Relaxed structures: I-42d AgInSe2(101) on R-3m Sb2Te3(0001)

3 cells of AgInSe2(101) on 8 of Sb2Te3(0001), with [11-1] along [10-10]; the film is strained by +3.4% and +0.7% in the plane and −2.4% along its normal. The learned potential PET-MAD placed the film on the substrate, for up to three pairs of terminations. DFT then relaxed up to 6 Å on each side of the interface, with the rest of the substrate held and the rest of the film rigid, and the same atoms of each slab alone.

The strained slab of I-42d AgInSe2(101) alone (30 Ag, 30 In and 60 Se atoms), relaxed in r2SCAN+rVV10:
120
Lattice="0 7.4168 0 -17.1283 0 0 0 0 38.4" pbc="T T F"
Se -4.79 0.29 6.538
Se -10.501 2.762 6.538
Se -16.21 5.233 6.537
Ag -12.81 2.17 7.199
Ag -1.392 4.643 7.199
Ag -7.1 7.115 7.199
Ag -5.697 2.196 7.973
Ag -11.406 4.668 7.973
Ag -17.114 7.141 7.972
Se -15.028 1.597 8.185
Se -3.61 4.069 8.185
Se -9.319 6.541 8.184
In -9.802 1.673 8.739
In -15.511 4.146 8.739
In -4.092 6.618 8.739
Se -1.874 0.422 9.537
Se -7.585 2.895 9.538
Se -13.294 5.367 9.537
In -13.695 0.468 10.135
In -2.277 2.941 10.135
In -7.986 5.413 10.135
Se -11.447 1.623 10.794
Se -0.029 4.096 10.794
Se -5.738 6.568 10.794
Ag -6.22 1.657 11.466
Ag -11.929 4.129 11.466
Ag -0.51 6.601 11.466
Se -15.387 0.427 12.12
Se -3.969 2.899 12.12
Se -9.678 5.371 12.12
Ag -10.207 0.454 12.832
Ag -15.916 2.926 12.832
Ag -4.497 5.398 12.832
Se -7.978 1.744 13.462
Se -13.687 4.216 13.462
Se -2.268 6.689 13.462
In -2.818 1.738 14.147
In -8.527 4.21 14.147
In -14.236 6.682 14.147
Se -12.021 0.523 14.777
Se -0.602 2.995 14.777
Se -6.312 5.467 14.777
In -6.777 0.536 15.434
In -12.486 3.008 15.434
In -1.068 5.48 15.434
Se -4.549 1.762 16.097
Se -10.258 4.234 16.097
Se -15.968 6.706 16.097
Ag -16.422 1.818 16.774
Ag -5.004 4.29 16.774
Ag -10.713 6.762 16.774
Se -8.462 0.588 17.428
Se -14.171 3.06 17.428
Se -2.752 5.532 17.428
Ag -3.281 0.614 18.14
Ag -8.99 3.087 18.14
Ag -14.7 5.559 18.14
Se -1.052 1.905 18.77
Se -6.762 4.377 18.77
Se -12.471 6.849 18.77
In -13.02 1.899 19.455
In -1.601 4.371 19.455
In -7.311 6.843 19.455
Se -5.096 0.684 20.085
Se -10.805 3.156 20.085
Se -16.514 5.628 20.085
In -16.98 0.697 20.742
In -5.561 3.169 20.742
In -11.27 5.641 20.742
Se -14.752 1.922 21.405
Se -3.333 4.395 21.405
Se -9.042 6.867 21.405
Ag -9.497 1.979 22.082
Ag -15.206 4.451 22.082
Ag -3.787 6.923 22.082
Se -1.536 0.749 22.736
Se -7.246 3.221 22.736
Se -12.955 5.693 22.736
Ag -13.483 0.775 23.448
Ag -2.065 3.248 23.448
Ag -7.774 5.72 23.448
Se -11.255 2.066 24.078
Se -16.964 4.538 24.078
Se -5.545 7.01 24.078
In -6.095 2.06 24.763
In -11.804 4.532 24.763
In -0.385 7.004 24.763
Se -15.298 0.845 25.393
Se -3.879 3.317 25.393
Se -9.589 5.789 25.393
In -10.054 0.858 26.05
In -15.763 3.33 26.05
In -4.345 5.802 26.05
Se -7.826 2.083 26.713
Se -13.535 4.556 26.713
Se -2.116 7.028 26.713
Ag -2.571 2.145 27.429
Ag -8.28 4.617 27.429
Ag -13.989 7.089 27.429
Se -11.721 0.872 28.048
Se -0.302 3.344 28.048
Se -6.011 5.817 28.048
Ag -6.886 0.807 28.86
Ag -12.595 3.28 28.86
Ag -1.177 5.752 28.86
Se -4.53 2.096 29.245
Se -10.24 4.568 29.245
Se -15.949 7.04 29.245
In -16.327 2.126 30.095
In -4.908 4.598 30.095
In -10.618 7.07 30.095
In -2.741 0.817 30.564
In -8.451 3.289 30.564
In -14.16 5.762 30.564
Se -8.436 0.766 30.981
Se -14.145 3.238 30.981
Se -2.726 5.71 30.981
Se -1.045 2.129 31.873
Se -6.755 4.601 31.873
Se -12.464 7.073 31.873

The interface (30 Ag, 30 In, 48 Sb, 60 Se and 72 Te atoms), relaxed in r2SCAN+rVV10:
240
Lattice="0 7.4168 0 -17.1283 0 0 0 0 69.12" pbc="T T F"
Te -17.124 0 6.609
Te -12.841 0 6.609
Te -8.559 0 6.609
Te -4.277 0 6.609
Te -14.982 3.709 6.609
Te -10.7 3.709 6.609
Te -6.418 3.709 6.609
Te -2.136 3.709 6.609
Sb -14.983 1.239 8.301
Sb -10.701 1.239 8.301
Sb -6.419 1.239 8.301
Sb -2.137 1.239 8.301
Sb -17.124 4.948 8.301
Sb -12.842 4.948 8.301
Sb -8.56 4.948 8.301
Sb -4.278 4.948 8.301
Te -17.126 2.474 10.273
Te -12.844 2.474 10.273
Te -8.562 2.474 10.273
Te -4.28 2.474 10.273
Te -14.985 6.183 10.273
Te -10.703 6.183 10.273
Te -6.421 6.183 10.273
Te -2.139 6.183 10.273
Sb -12.846 0 12.24
Sb -8.564 0 12.24
Sb -4.282 0 12.24
Sb 0 0 12.24
Sb -14.987 3.708 12.24
Sb -10.705 3.708 12.24
Sb -6.423 3.708 12.24
Sb -2.141 3.708 12.24
Te -14.987 1.236 13.942
Te -10.705 1.236 13.942
Te -6.423 1.236 13.942
Te -2.141 1.236 13.942
Te -12.846 4.944 13.942
Te -8.564 4.944 13.942
Te -4.282 4.944 13.942
Te 0 4.944 13.942
Te -12.846 2.472 16.971
Te -8.564 2.472 16.971
Te -4.282 2.472 16.971
Te 0 2.472 16.971
Te -14.987 6.181 16.971
Te -10.705 6.181 16.971
Te -6.423 6.181 16.971
Te -2.141 6.181 16.971
Sb -12.846 0 18.672
Sb -8.564 0 18.672
Sb -4.282 0 18.672
Sb 0 0 18.672
Sb -14.987 3.708 18.672
Sb -10.705 3.708 18.672
Sb -6.423 3.708 18.672
Sb -2.141 3.708 18.672
Te -14.987 1.236 20.645
Te -10.705 1.236 20.645
Te -6.423 1.236 20.645
Te -2.141 1.236 20.645
Te -12.846 4.944 20.645
Te -8.564 4.944 20.645
Te -4.282 4.944 20.645
Te 0 4.944 20.645
Sb -12.846 2.472 22.619
Sb -8.564 2.472 22.619
Sb -4.282 2.472 22.619
Sb 0 2.472 22.619
Sb -14.987 6.181 22.619
Sb -10.705 6.181 22.619
Sb -6.423 6.181 22.619
Sb -2.141 6.181 22.619
Te -12.846 0 24.32
Te -8.564 0 24.32
Te -4.282 0 24.32
Te 0 0 24.32
Te -14.987 3.708 24.32
Te -10.705 3.708 24.32
Te -6.423 3.708 24.32
Te -2.141 3.708 24.32
Te -14.987 1.236 27.349
Te -10.705 1.236 27.349
Te -6.423 1.236 27.349
Te -2.141 1.236 27.349
Te -12.846 4.944 27.349
Te -8.564 4.944 27.349
Te -4.282 4.944 27.349
Te 0 4.944 27.349
Sb -12.846 2.472 29.05
Sb -8.564 2.472 29.05
Sb -4.282 2.472 29.05
Sb 0 2.472 29.05
Sb -14.987 6.181 29.05
Sb -10.705 6.181 29.05
Sb -6.423 6.181 29.05
Sb -2.141 6.181 29.05
Te -17.104 0 30.97
Te -8.548 0.015 31.025
Te -14.983 3.702 31.033
Te -10.704 3.737 31
Te -12.874 7.397 31.023
Te -4.295 7.397 31.041
Te -6.42 3.647 31.077
Te -2.171 3.721 31.073
Sb -14.969 1.226 33.02
Sb -10.717 1.247 32.956
Sb -2.131 1.229 32.992
Sb -6.439 1.325 32.996
Sb -17.12 4.953 33.011
Sb -12.865 4.952 33.036
Sb -8.602 4.96 33.032
Sb -4.22 4.897 33.075
Te -12.85 2.429 34.721
Te -4.184 2.412 34.71
Te -8.656 2.477 34.659
Te -0.011 2.524 34.671
Te -2.151 6.129 34.71
Te -14.976 6.174 34.735
Te -10.678 6.237 34.661
Te -6.524 6.102 34.859
Se -0.497 0.216 37.311
Se -6.455 2.608 37.288
Se -12.317 5.032 37.448
In -6.487 5.116 37.766
Se -10.121 1.409 38.125
Se -4.316 6.502 38.136
Se -15.785 3.952 38.178
In -0.686 2.426 38.506
In -12.15 7.322 38.5
In -4.976 1.439 39.019
In -10.595 3.84 38.954
In -16.318 6.323 39.076
Se -8.451 5.276 39.535
Se -14.264 0.403 39.842
Se -2.865 2.897 39.75
Ag -8.959 0.399 40.296
Ag -3.306 5.546 40.33
Ag -14.637 3.063 40.364
Se -12.239 3.898 41.024
Se -6.635 1.434 41.054
Se -0.904 6.383 41.055
Ag -1.583 1.489 41.595
Ag -7.316 3.979 41.565
Ag -12.961 6.37 41.64
Se -10.682 0.183 42.343
Se -16.391 2.655 42.343
Se -4.973 5.128 42.343
In -5.522 0.177 43.028
In -11.231 2.649 43.028
In -16.941 5.121 43.028
Se -3.306 1.434 43.658
Se -9.016 3.907 43.658
Se -14.725 6.379 43.658
In -15.191 1.447 44.315
In -3.772 3.92 44.315
In -9.481 6.392 44.315
Se -7.253 0.201 44.977
Se -12.962 2.673 44.977
Se -1.544 5.145 44.977
Ag -1.998 0.257 45.654
Ag -7.708 2.729 45.654
Ag -13.417 5.202 45.654
Se -16.875 1.499 46.308
Se -5.456 3.971 46.308
Se -11.166 6.444 46.308
Ag -11.694 1.526 47.021
Ag -0.276 3.998 47.021
Ag -5.985 6.471 47.021
Se -3.756 0.344 47.651
Se -9.466 2.816 47.651
Se -15.175 5.289 47.651
In -15.724 0.338 48.336
In -4.306 2.81 48.336
In -10.015 5.282 48.336
Se -13.509 1.595 48.965
Se -2.09 4.067 48.965
Se -7.8 6.54 48.965
In -8.265 1.608 49.622
In -13.974 4.08 49.622
In -2.555 6.553 49.622
Se -0.327 0.362 50.285
Se -6.037 2.834 50.285
Se -11.746 5.306 50.285
Ag -12.201 0.418 50.962
Ag -0.782 2.89 50.962
Ag -6.492 5.362 50.962
Se -9.95 1.66 51.616
Se -15.659 4.132 51.616
Se -4.24 6.604 51.616
Ag -4.769 1.687 52.329
Ag -10.478 4.159 52.329
Ag -16.188 6.631 52.329
Se -13.959 0.505 52.959
Se -2.54 2.977 52.959
Se -8.25 5.45 52.959
In -8.799 0.499 53.644
In -14.508 2.971 53.644
In -3.089 5.443 53.644
Se -6.583 1.756 54.273
Se -12.293 4.228 54.273
Se -0.874 6.701 54.273
In -1.339 1.769 54.93
In -7.049 4.241 54.93
In -12.758 6.714 54.93
Se -10.53 0.523 55.593
Se -16.239 2.995 55.593
Se -4.821 5.467 55.593
Ag -5.275 0.579 56.27
Ag -10.985 3.051 56.27
Ag -16.694 5.523 56.27
Se -3.024 1.821 56.924
Se -8.733 4.293 56.924
Se -14.443 6.765 56.924
Ag -14.971 1.848 57.637
Ag -3.553 4.32 57.637
Ag -9.262 6.792 57.637
Se -7.036 0.62 58.251
Se -12.746 3.092 58.251
Se -1.327 5.565 58.251
In -1.946 0.579 58.939
In -7.655 3.051 58.939
In -13.365 5.523 58.939
Se -16.867 1.891 59.51
Se -5.448 4.364 59.51
Se -11.157 6.836 59.51
In -11.673 1.879 60.318
In -0.254 4.351 60.318
In -5.964 6.823 60.318
Se -3.746 0.804 60.838
Se -9.455 3.276 60.838
Se -15.165 5.748 60.838
Ag -15.005 1.102 61.088
Ag -3.586 3.574 61.088
Ag -9.296 6.047 61.088
Ag -8.345 1.29 61.838
Ag -14.055 3.763 61.838
Ag -2.636 6.235 61.838
Se -12.958 1.652 62.522
Se -1.539 4.124 62.522
Se -7.248 6.596 62.522

The strained slab of I-42d AgInSe2(101) alone (30 Ag, 30 In and 60 Se atoms), relaxed in r2SCAN+rVV10:
120
Lattice="0 7.4168 0 -17.1283 0 0 0 0 38.4" pbc="T T F"
Se -0.545 0.204 6.528
Se -6.251 2.679 6.525
Se -11.963 5.152 6.528
Se -10.12 1.441 7.482
Se -15.827 3.912 7.483
Se -4.408 6.385 7.482
In -0.694 2.342 7.837
In -6.402 4.816 7.837
In -12.113 7.288 7.841
In -4.97 1.361 8.311
In -10.678 3.835 8.31
In -16.388 6.305 8.312
Se -14.276 0.315 9.132
Se -2.856 2.784 9.132
Se -8.563 5.258 9.131
Ag -8.985 0.474 9.661
Ag -14.693 2.948 9.664
Ag -3.277 5.414 9.66
Se -6.619 1.409 10.364
Se -12.327 3.882 10.363
Se -0.911 6.351 10.364
Ag -1.527 1.431 10.998
Ag -7.237 3.905 10.997
Ag -12.947 6.378 10.996
Se -10.69 0.206 11.696
Se -16.399 2.678 11.696
Se -4.98 5.15 11.696
In -5.53 0.199 12.381
In -11.239 2.671 12.381
In -16.948 5.144 12.381
Se -3.314 1.457 13.011
Se -9.024 3.929 13.011
Se -14.733 6.401 13.011
In -15.198 1.47 13.668
In -3.78 3.942 13.668
In -9.489 6.414 13.668
Se -7.261 0.223 14.331
Se -12.97 2.695 14.331
Se -1.551 5.168 14.331
Ag -2.006 0.279 15.008
Ag -7.715 2.752 15.008
Ag -13.425 5.224 15.008
Se -16.883 1.521 15.662
Se -5.464 3.994 15.662
Se -11.174 6.466 15.662
Ag -11.702 1.548 16.374
Ag -0.283 4.021 16.374
Ag -5.993 6.493 16.374
Se -3.764 0.366 17.004
Se -9.474 2.839 17.004
Se -15.183 5.311 17.004
In -15.732 0.36 17.689
In -4.313 2.832 17.689
In -10.023 5.305 17.689
Se -13.517 1.618 18.319
Se -2.098 4.09 18.319
Se -7.808 6.562 18.319
In -8.273 1.631 18.976
In -13.982 4.103 18.976
In -2.563 6.575 18.976
Se -0.335 0.384 19.639
Se -6.045 2.856 19.639
Se -11.754 5.329 19.639
Ag -12.209 0.44 20.316
Ag -0.79 2.913 20.316
Ag -6.499 5.385 20.316
Se -9.957 1.682 20.97
Se -15.667 4.155 20.97
Se -4.248 6.627 20.97
Ag -4.777 1.709 21.682
Ag -10.486 4.181 21.682
Ag -16.195 6.654 21.682
Se -13.967 0.527 22.312
Se -2.548 3 22.312
Se -8.257 5.472 22.312
In -8.807 0.521 22.997
In -14.516 2.993 22.997
In -3.097 5.466 22.997
Se -6.591 1.778 23.627
Se -12.301 4.251 23.627
Se -0.882 6.723 23.627
In -1.347 1.791 24.284
In -7.056 4.264 24.284
In -12.766 6.736 24.284
Se -10.538 0.545 24.947
Se -16.247 3.017 24.947
Se -4.828 5.489 24.947
Ag -5.283 0.601 25.624
Ag -10.992 3.073 25.624
Ag -16.702 5.546 25.624
Se -3.032 1.843 26.278
Se -8.741 4.316 26.278
Se -14.451 6.788 26.278
Ag -14.979 1.87 26.99
Ag -3.56 4.342 26.99
Ag -9.27 6.815 26.99
Se -7.044 0.642 27.604
Se -12.754 3.115 27.604
Se -1.335 5.587 27.604
In -1.954 0.601 28.292
In -7.663 3.074 28.292
In -13.373 5.546 28.292
Se -16.874 1.914 28.863
Se -5.455 4.386 28.863
Se -11.165 6.858 28.863
In -11.681 1.901 29.671
In -0.262 4.373 29.671
In -5.971 6.846 29.671
Se -3.754 0.826 30.192
Se -9.463 3.298 30.192
Se -15.172 5.77 30.192
Ag -15.013 1.124 30.441
Ag -3.594 3.597 30.441
Ag -9.303 6.069 30.441
Ag -8.353 1.312 31.191
Ag -14.063 3.785 31.191
Ag -2.644 6.257 31.191
Se -12.965 1.674 31.875
Se -1.547 4.146 31.875
Se -7.256 6.619 31.875
